Relaxed structures from a DFT study of Sn on Si's site at the perfect 60° dislocation in Si (Fd-3m)

They can include metastable forms and reference structures, such as a clean host or a free molecule. Learned potentials proposed many of the starting structures, and made any amorphous part.

The defect in the dipole's cell (Si575Sn), relaxed in r2SCAN:
576
Lattice="18.2425 -18.9558 -1.0481 21.6862 18.9558 0.6063 0 0 15.3992" pbc="T T T"
Si 23.795 -0.409 -0.167
Si 25.934 0.426 -0.178
Si 17.622 -2.762 -0.061
Si 19.827 -16.201 0.008
Si 22.112 -15.404 0.021
Si 15.473 -3.598 0.007
Si 22.094 -3.566 -0.031
Si 24.301 -2.747 -0.011
Si 15.489 -15.432 0.066
Si 15.641 -13.08 0.134
Si 22.274 -13.036 0.071
Si 17.845 -12.251 0.088
Si 24.548 -12.273 0.112
Si 17.889 -9.892 0.106
Si 24.591 -9.879 0.109
Si 20.099 -9.089 0.082
Si 13.497 -6.834 0.144
Si 20.042 -6.726 0.051
Si 26.835 -6.654 0.124
Si 15.638 -5.951 0.087
Si 22.253 -5.932 0.05
Si 29.078 -3.3 0.139
Si 11.297 -3.18 0.142
Si 13.54 -9.152 0.174
Si 26.847 -9.078 0.169
Si 29.088 -5.755 0.185
Si 11.34 -9.883 0.341
Si 10.892 -0.932 0.33
Si 31.538 -2.63 0.351
Si 9.127 -6.144 0.481
Si 38.805 -0.426 0.511
Si 32.277 -0.335 0.489
Si 34.54 0.395 0.535
Si 6.912 -6.786 0.602
Si 9.143 -3.858 0.586
Si 34.957 2.737 0.727
Si 4.991 -2.748 0.754
Si 30.804 3.828 0.895
Si 33.027 6.767 0.878
Si 5.438 -0.412 0.967
Si 7.712 0.309 1.037
Si 1.153 0.412 0.972
Si 30.813 6.116 0.998
Si 8.402 2.619 1.132
Si 28.596 9.865 1.139
Si 29.057 0.886 1.301
Si 28.65 3.142 1.335
Si 10.842 3.291 1.341
Si 10.841 5.745 1.296
Si 26.436 6.82 1.335
Si 13.086 9.063 1.314
Si 26.396 9.137 1.306
Si 24.301 13.068 1.347
Si 17.675 5.913 1.432
Si 24.296 5.931 1.391
Si 13.093 6.637 1.359
Si 19.887 6.709 1.429
Si 19.835 9.072 1.399
Si 15.342 9.864 1.373
Si 22.047 9.876 1.374
Si 22.096 12.236 1.393
Si 15.389 12.258 1.372
Si 17.664 13.021 1.412
Si 24.458 15.419 1.416
Si 15.619 2.726 1.495
Si 22.307 2.746 1.54
Si 17.827 3.547 1.514
Si 24.461 3.576 1.467
Si 17.834 15.39 1.462
Si 20.121 16.188 1.474
Si 13.971 -0.458 1.674
Si 20.521 -0.416 1.732
Si 16.108 0.388 1.663
Si 22.693 0.402 1.744
Si 27.163 -0.306 1.783
Si 18.764 -15.399 1.946
Si 18.749 -3.57 1.882
Si 25.532 -3.504 1.946
Si 14.373 -2.808 1.926
Si 20.931 -2.763 1.871
Si 16.529 -16.236 1.97
Si 18.932 -13.039 2.002
Si 21.17 -12.239 1.997
Si 21.218 -9.872 2.007
Si 16.794 -9.098 2.037
Si 23.455 -9.084 2.023
Si 16.734 -6.745 2.012
Si 23.414 -6.705 1.987
Si 18.917 -5.93 1.968
Si 25.647 -5.888 2.025
Si 12.362 -3.909 2.046
Si 27.772 -2.615 2.007
Si 14.58 -12.261 2.067
Si 14.611 -9.925 2.095
Si 27.973 -9.922 2.112
Si 30.226 -6.616 2.135
Si 12.433 -6.191 2.122
Si 32.518 -5.879 2.245
Si 10.236 -9.165 2.304
Si 32.64 -3.492 2.284
Si 34.993 -2.76 2.349
Si 31.203 0.707 2.307
Si 10.228 -6.865 2.366
Si 8.124 -2.952 2.546
Si 35.531 -0.433 2.451
Si 37.793 0.38 2.461
Si 5.864 -5.964 2.55
Si 5.939 -3.638 2.647
Si 33.968 3.617 2.672
Si 10.845 -0.9 2.774
Si 31.766 2.94 2.768
Si 34.06 5.946 2.775
Si 2.196 -0.398 2.897
Si 4.484 0.404 2.936
Si 8.569 -0.671 2.957
Si 4.957 2.742 2.994
Si 29.716 6.824 2.972
Si 29.698 9.127 3.034
Si 7.302 3.464 3.06
Si 7.421 5.855 3.093
Si 27.547 6.053 3.241
Si 9.709 6.599 3.198
Si 11.961 9.905 3.221
Si 25.307 9.937 3.224
Si 12.148 2.625 3.321
Si 14.284 5.879 3.305
Si 16.519 6.693 3.343
Si 23.19 6.725 3.314
Si 16.481 9.073 3.308
Si 23.136 9.08 3.291
Si 18.72 9.86 3.324
Si 18.773 12.228 3.334
Si 25.343 12.262 3.258
Si 21.014 13.028 3.329
Si 25.558 2.796 3.414
Si 14.393 3.496 3.383
Si 21.172 3.558 3.444
Si 27.644 3.729 3.356
Si 21.005 5.916 3.361
Si 21.192 15.389 3.388
Si 23.435 16.221 3.37
Si 12.686 0.306 3.502
Si 18.989 2.748 3.46
Si 17.211 -0.425 3.632
Si 19.372 0.4 3.626
Si 23.903 -0.394 3.691
Si 26.066 0.482 3.696
Si 22.101 -3.557 3.817
Si 17.629 -2.767 3.797
Si 24.315 -2.741 3.841
Si 19.829 -16.197 3.86
Si 15.475 -15.431 3.903
Si 22.11 -15.395 3.871
Si 22.274 -13.029 3.92
Si 17.843 -12.252 3.935
Si 20.1 -9.086 3.93
Si 20.046 -6.721 3.898
Si 15.637 -5.958 3.942
Si 22.258 -5.924 3.898
Si 15.483 -3.603 3.852
Si 11.219 -3 3.855
Si 15.634 -13.077 3.972
Si 24.547 -12.266 3.959
Si 17.888 -9.891 3.954
Si 24.592 -9.874 3.957
Si 26.848 -9.075 4.016
Si 13.51 -6.874 4.049
Si 26.836 -6.65 3.972
Si 29.088 -5.761 4.033
Si 29.078 -3.311 3.984
Si 13.542 -9.184 4.053
Si 11.337 -9.906 4.196
Si 31.51 -2.64 4.194
Si 32.09 -0.309 4.233
Si 9.135 -6.098 4.318
Si 34.427 0.408 4.334
Si 6.922 -6.758 4.443
Si 9.135 -3.799 4.41
Si 38.823 -0.433 4.371
Si 5.017 -2.748 4.62
Si 34.934 2.736 4.563
Si 33.016 6.742 4.736
Si 1.147 0.417 4.819
Si 30.804 3.784 4.771
Si 5.542 -0.424 4.857
Si 30.801 6.083 4.861
Si 7.884 0.289 4.975
Si 8.436 2.626 4.993
Si 28.599 9.889 4.981
Si 26.422 6.862 5.129
Si 26.392 9.171 5.125
Si 10.857 3.299 5.2
Si 10.848 5.749 5.15
Si 24.294 5.943 5.236
Si 13.097 6.638 5.21
Si 13.088 9.064 5.165
Si 19.835 9.071 5.25
Si 15.344 9.862 5.225
Si 22.047 9.876 5.224
Si 22.098 12.237 5.245
Si 15.392 12.254 5.225
Si 24.306 13.066 5.207
Si 15.607 2.726 5.341
Si 28.716 2.98 5.308
Si 24.444 3.588 5.324
Si 17.67 5.909 5.283
Si 19.884 6.707 5.281
Si 17.667 13.015 5.263
Si 17.838 15.38 5.313
Si 24.474 15.419 5.279
Si 20.122 16.183 5.324
Si 22.296 2.754 5.382
Si 17.821 3.542 5.363
Si 13.836 -0.504 5.497
Si 15.999 0.377 5.497
Si 20.537 -0.415 5.56
Si 22.698 0.41 5.555
Si 18.755 -3.573 5.734
Si 20.936 -2.762 5.72
Si 27.243 -0.319 5.68
Si 16.515 -16.233 5.812
Si 18.757 -15.402 5.794
Si 21.168 -12.241 5.848
Si 23.413 -6.705 5.837
Si 18.926 -5.931 5.819
Si 12.289 -3.74 5.809
Si 25.535 -3.507 5.798
Si 14.374 -2.811 5.763
Si 18.928 -13.042 5.851
Si 14.596 -12.276 5.922
Si 21.216 -9.873 5.856
Si 16.8 -9.096 5.887
Si 23.455 -9.085 5.873
Si 16.743 -6.742 5.862
Si 12.385 -6.065 5.938
Si 25.648 -5.89 5.877
Si 27.783 -2.638 5.86
Si 14.629 -9.95 5.955
Si 27.974 -9.915 5.961
Si 30.228 -6.611 5.985
Si 10.239 -9.146 6.144
Si 32.518 -5.87 6.092
Si 32.642 -3.479 6.127
Si 10.219 -6.843 6.205
Si 34.991 -2.756 6.19
Si 31.375 0.657 6.235
Si 35.478 -0.42 6.253
Si 37.766 0.384 6.288
Si 5.881 -5.958 6.405
Si 8.186 -2.951 6.419
Si 29.093 0.883 6.405
Si 5.983 -3.629 6.511
Si 34.005 3.623 6.534
Si 31.817 2.94 6.635
Si 34.075 5.95 6.629
Si 2.183 -0.396 6.727
Si 4.449 0.416 6.745
Si 4.958 2.748 6.835
Si 29.707 6.849 6.812
Si 8.771 -0.728 6.915
Si 7.303 3.48 6.9
Si 7.42 5.867 6.938
Si 29.699 9.149 6.874
Si 9.709 6.607 7.046
Si 27.572 3.891 7.115
Si 27.501 6.175 7.052
Si 23.14 9.085 7.142
Si 11.963 9.909 7.071
Si 25.321 9.919 7.079
Si 25.36 12.253 7.111
Si 12.151 2.594 7.18
Si 25.557 2.796 7.249
Si 14.39 3.485 7.237
Si 14.281 5.871 7.158
Si 21.01 5.916 7.211
Si 16.515 6.688 7.195
Si 23.195 6.731 7.165
Si 16.479 9.068 7.158
Si 18.718 9.856 7.175
Si 18.771 12.223 7.185
Si 21.01 13.023 7.179
Si 21.186 15.383 7.236
Si 23.423 16.223 7.213
Si 18.988 2.748 7.309
Si 21.172 3.556 7.295
Si 17.206 -0.42 7.444
Si 12.749 0.279 7.426
Si 23.814 -0.402 7.517
Si 19.379 0.4 7.45
Si 25.955 0.445 7.503
Si 17.62 -2.762 7.638
Si 19.831 -16.201 7.707
Si 22.115 -15.402 7.72
Si 20.045 -6.723 7.75
Si 22.256 -5.926 7.749
Si 15.472 -3.598 7.706
Si 22.1 -3.56 7.666
Si 24.308 -2.739 7.686
Si 15.489 -15.432 7.764
Si 15.64 -13.081 7.832
Si 22.277 -13.034 7.77
Si 17.845 -12.25 7.786
Si 24.55 -12.27 7.811
Si 17.89 -9.891 7.805
Si 24.594 -9.875 7.808
Si 20.1 -9.086 7.781
Si 13.497 -6.833 7.843
Si 26.841 -6.647 7.823
Si 15.638 -5.951 7.786
Si 29.094 -3.302 7.84
Si 11.297 -3.18 7.842
Si 13.539 -9.151 7.873
Si 26.849 -9.073 7.867
Si 29.094 -5.756 7.886
Si 11.34 -9.88 8.04
Si 10.891 -0.932 8.031
Si 31.54 -2.629 8.053
Si 9.127 -6.142 8.18
Si 38.818 -0.428 8.205
Si 32.235 -0.319 8.156
Si 34.515 0.399 8.216
Si 6.912 -6.783 8.301
Si 9.143 -3.857 8.286
Si 34.956 2.734 8.426
Si 4.992 -2.748 8.454
Si 30.797 3.846 8.591
Si 33.026 6.77 8.577
Si 5.44 -0.413 8.668
Si 7.713 0.31 8.737
Si 1.162 0.411 8.669
Si 30.81 6.131 8.697
Si 8.403 2.619 8.832
Si 28.596 9.868 8.838
Si 29.045 0.917 8.859
Si 28.639 3.168 9.017
Si 10.842 3.29 9.041
Si 10.842 5.744 8.995
Si 26.428 6.834 9.02
Si 13.086 9.062 9.014
Si 26.392 9.148 8.998
Si 24.302 13.067 9.048
Si 17.674 5.913 9.132
Si 24.291 5.938 9.09
Si 13.094 6.636 9.059
Si 19.886 6.709 9.13
Si 19.836 9.072 9.099
Si 15.343 9.862 9.074
Si 22.047 9.876 9.074
Si 22.096 12.235 9.094
Si 15.391 12.256 9.072
Si 17.666 13.018 9.111
Si 24.459 15.418 9.117
Si 15.619 2.726 9.194
Si 22.298 2.749 9.235
Si 17.826 3.548 9.213
Si 24.448 3.583 9.166
Si 17.837 15.386 9.16
Si 20.124 16.186 9.173
Si 13.971 -0.457 9.374
Si 20.516 -0.416 9.419
Si 27.179 -0.295 9.447
Si 16.108 0.389 9.363
Si 22.687 0.404 9.421
Si 18.766 -15.399 9.643
Si 18.748 -3.57 9.579
Si 25.537 -3.499 9.643
Si 14.373 -2.807 9.626
Si 20.931 -2.762 9.567
Si 16.532 -16.237 9.665
Si 18.933 -13.039 9.7
Si 21.17 -12.238 9.695
Si 21.219 -9.871 9.705
Si 16.795 -9.098 9.735
Si 23.456 -9.082 9.722
Si 16.734 -6.745 9.711
Si 23.416 -6.702 9.685
Si 18.918 -5.93 9.666
Si 25.65 -5.884 9.724
Si 12.362 -3.908 9.746
Si 27.779 -2.608 9.698
Si 14.58 -12.261 9.765
Si 14.612 -9.924 9.793
Si 27.973 -9.921 9.811
Si 30.227 -6.618 9.836
Si 12.434 -6.189 9.821
Si 32.519 -5.879 9.944
Si 10.237 -9.161 10.003
Si 32.642 -3.493 9.983
Si 34.995 -2.761 10.045
Si 31.176 0.718 9.978
Si 10.229 -6.862 10.065
Si 35.539 -0.435 10.119
Si 37.799 0.38 10.145
Si 8.125 -2.952 10.246
Si 5.864 -5.965 10.251
Si 5.939 -3.639 10.347
Si 33.963 3.617 10.367
Si 10.845 -0.9 10.476
Si 31.758 2.944 10.458
Si 34.06 5.948 10.472
Si 2.197 -0.399 10.597
Si 4.484 0.404 10.636
Si 8.569 -0.671 10.658
Si 4.957 2.741 10.693
Si 29.718 6.83 10.674
Si 29.698 9.132 10.734
Si 7.302 3.464 10.759
Si 7.421 5.856 10.792
Si 27.538 6.08 10.923
Si 9.709 6.599 10.897
Si 11.961 9.904 10.92
Si 25.308 9.934 10.925
Si 12.148 2.625 11.022
Si 27.618 3.766 11.019
Si 14.285 5.878 11.005
Si 16.519 6.693 11.044
Si 23.189 6.726 11.016
Si 16.481 9.072 11.009
Si 23.136 9.081 10.993
Si 18.721 9.859 11.025
Si 18.773 12.227 11.034
Si 25.344 12.26 10.959
Si 21.014 13.027 11.03
Si 25.547 2.802 11.109
Si 14.394 3.495 11.084
Si 21.171 3.558 11.145
Si 21.005 5.916 11.061
Si 21.193 15.388 11.088
Si 23.436 16.219 11.07
Si 12.687 0.306 11.203
Si 18.988 2.748 11.16
Si 17.215 -0.423 11.33
Si 19.378 0.401 11.322
Si 26.034 0.48 11.343
Si 23.881 -0.399 11.364
Si 22.097 -3.56 11.513
Si 17.631 -2.766 11.495
Si 24.311 -2.746 11.536
Si 19.827 -16.198 11.558
Si 15.478 -15.429 11.597
Si 22.109 -15.396 11.57
Si 22.273 -13.031 11.619
Si 17.844 -12.251 11.633
Si 20.099 -9.088 11.629
Si 20.044 -6.723 11.596
Si 15.64 -5.955 11.641
Si 22.256 -5.928 11.596
Si 15.485 -3.601 11.551
Si 11.22 -3 11.556
Si 15.636 -13.075 11.669
Si 24.546 -12.268 11.657
Si 17.888 -9.891 11.653
Si 24.591 -9.877 11.656
Si 26.847 -9.078 11.715
Si 13.513 -6.869 11.748
Si 26.833 -6.654 11.671
Si 29.086 -5.762 11.731
Si 29.072 -3.311 11.679
Si 13.548 -9.178 11.752
Si 11.343 -9.896 11.895
Si 31.512 -2.636 11.892
Si 32.129 -0.313 11.885
Si 9.136 -6.098 12.018
Si 34.454 0.406 12.003
Si 6.922 -6.759 12.144
Si 9.135 -3.8 12.11
Si 38.816 -0.432 12.065
Si 5.016 -2.749 12.321
Si 34.938 2.738 12.254
Si 33.026 6.754 12.434
Si 1.142 0.417 12.516
Si 30.815 3.801 12.462
Si 5.54 -0.424 12.558
Si 30.815 6.095 12.56
Si 7.882 0.288 12.675
Si 8.435 2.625 12.693
Si 28.6 9.888 12.684
Si 10.847 5.749 12.85
Si 26.426 6.854 12.835
Si 26.394 9.166 12.828
Si 28.698 3.074 12.947
Si 10.857 3.298 12.9
Si 24.296 5.942 12.937
Si 13.097 6.638 12.91
Si 13.087 9.064 12.866
Si 15.343 9.862 12.925
Si 22.048 9.876 12.926
Si 22.098 12.237 12.946
Si 15.391 12.255 12.925
Si 24.308 13.063 12.909
Si 15.609 2.726 13.042
Si 24.445 3.586 13.027
Si 17.672 5.909 12.983
Si 19.885 6.706 12.983
Si 19.836 9.071 12.951
Si 17.666 13.016 12.962
Si 17.838 15.382 13.012
Si 24.474 15.417 12.98
Si 20.121 16.184 13.022
Si 22.297 2.752 13.083
Si 17.824 3.541 13.065
Si 13.84 -0.503 13.197
Si 16.005 0.377 13.198
Si 20.542 -0.415 13.258
Si 27.048 -0.432 13.331
Si 22.705 0.408 13.252
Si 18.756 -3.572 13.433
Si 20.937 -2.762 13.419
Si 16.512 -16.233 13.51
Si 18.754 -15.404 13.493
Si 21.164 -12.247 13.547
Si 23.398 -6.725 13.536
Si 18.927 -5.93 13.518
Si 12.29 -3.74 13.509
Si 25.504 -3.552 13.497
Si 14.376 -2.811 13.463
Si 27.739 -2.693 13.548
Si 18.925 -13.045 13.551
Si 14.606 -12.267 13.621
Si 21.209 -9.881 13.556
Si 16.804 -9.092 13.587
Si 23.446 -9.099 13.573
Si 16.745 -6.739 13.562
Si 12.386 -6.065 13.638
Si 25.628 -5.923 13.577
Si 14.634 -9.944 13.654
Si 27.973 -9.916 13.661
Si 30.225 -6.609 13.685
Si 10.24 -9.147 13.844
Si 32.516 -5.868 13.79
Si 32.642 -3.476 13.826
Si 10.22 -6.844 13.905
Si 34.99 -2.754 13.889
Si 35.474 -0.419 13.949
Si 31.594 0.662 13.927
Si 37.761 0.384 13.985
Si 5.882 -5.96 14.106
Si 8.186 -2.952 14.119
Sn 29.118 0.767 14.051
Si 5.983 -3.63 14.211
Si 34.025 3.642 14.228
Si 31.843 2.961 14.323
Si 34.087 5.964 14.328
Si 2.175 -0.395 14.427
Si 4.444 0.416 14.445
Si 4.955 2.747 14.535
Si 29.709 6.843 14.514
Si 8.77 -0.728 14.615
Si 7.302 3.479 14.6
Si 7.419 5.866 14.638
Si 29.701 9.144 14.576
Si 9.708 6.606 14.745
Si 27.583 3.88 14.823
Si 27.503 6.165 14.764
Si 23.142 9.082 14.843
Si 11.961 9.91 14.77
Si 25.325 9.911 14.784
Si 25.361 12.248 14.814
Si 12.151 2.594 14.88
Si 25.565 2.784 14.946
Si 14.391 3.485 14.937
Si 14.281 5.871 14.857
Si 21.013 5.914 14.912
Si 16.515 6.688 14.895
Si 23.198 6.728 14.867
Si 16.479 9.068 14.858
Si 18.717 9.857 14.874
Si 18.77 12.225 14.885
Si 21.009 13.025 14.879
Si 21.184 15.385 14.936
Si 23.42 16.224 14.912
Si 18.992 2.747 15.01
Si 21.177 3.553 14.998
Si 17.213 -0.42 15.146
Si 12.75 0.279 15.125
Si 19.388 0.399 15.154
